Relaxed point defects in SnHg2S4 (I-4)

Each is one defect in a periodic cell, named by the atoms that it adds and removes. Nearby atoms may have rearranged, and its site needn't be the most stable one. Unless it was free, the lattice is the bulk crystal's, which may come from another functional.

One interstitial Ag atom (AgHg16S32Sn8), relaxed in r2SCAN+rVV10 with the lattice free:
57
Lattice="11.2953 0.026 0 0 0.0014 11.244 -11.3213 -11.305 11.2426" pbc="T T T"
S 9.767 -1.133 1.503
Hg 5.73 -2.905 2.971
S 7.301 -1.306 4.148
S 1.373 -1.446 4.257
Hg -0.025 -5.616 5.7
Hg 5.607 -5.617 5.69
Sn -2.82 -2.84 5.66
Sn 2.79 -2.828 5.665
Hg 5.747 -0.056 5.756
S 6.947 -3.969 7.141
S 4.278 -1.609 7.137
S 1.298 -3.99 7.173
S -1.355 -1.639 7.168
Hg -2.857 -5.627 8.458
Hg 2.792 -5.612 8.468
S -6.871 -9.794 9.746
S -4.498 -7.123 9.748
S 1.133 -7.114 9.716
S -1.216 -4.131 9.747
S 4.453 -4.112 9.716
S 1.159 -1.46 9.749
S 6.821 -1.463 9.719
Sn -0.077 -11.257 11.23
Hg -2.854 -8.456 11.22
Hg 2.87 -8.322 11.164
Sn -0.061 -5.653 11.232
Sn 5.644 -5.574 11.235
Hg 2.717 -2.908 11.164
Hg 8.44 -2.773 11.225
S 1.314 -9.839 12.628
S 4.267 -1.384 12.627
S -4.181 -10.099 12.743
S -1.578 -6.8 12.727
S 4.136 -6.751 12.738
S -4.136 -4.452 12.73
S 1.447 -4.477 12.737
Hg -5.553 -8.331 13.935
Hg -0.154 -2.924 13.944
Ag -8.512 -11.273 14.09
Hg -0.149 -8.316 14.216
S -1.717 -9.921 15.39
S -4.034 -6.897 15.405
S 1.611 -6.924 15.389
S -1.675 -4.358 15.408
S 3.97 -4.3 15.387
S -7.075 -9.804 15.505
Sn -2.893 -8.417 16.903
Sn 2.794 -8.399 16.908
Hg -0.161 -11.177 16.991
S -4.356 -9.616 18.415
S 1.306 -9.622 18.375
S -7.012 -7.26 18.416
S -1.367 -7.262 18.388
Hg -8.516 -11.279 19.707
Hg -2.865 -11.268 19.702
S -1.234 -9.764 20.962
Sn -5.659 -11.277 22.471
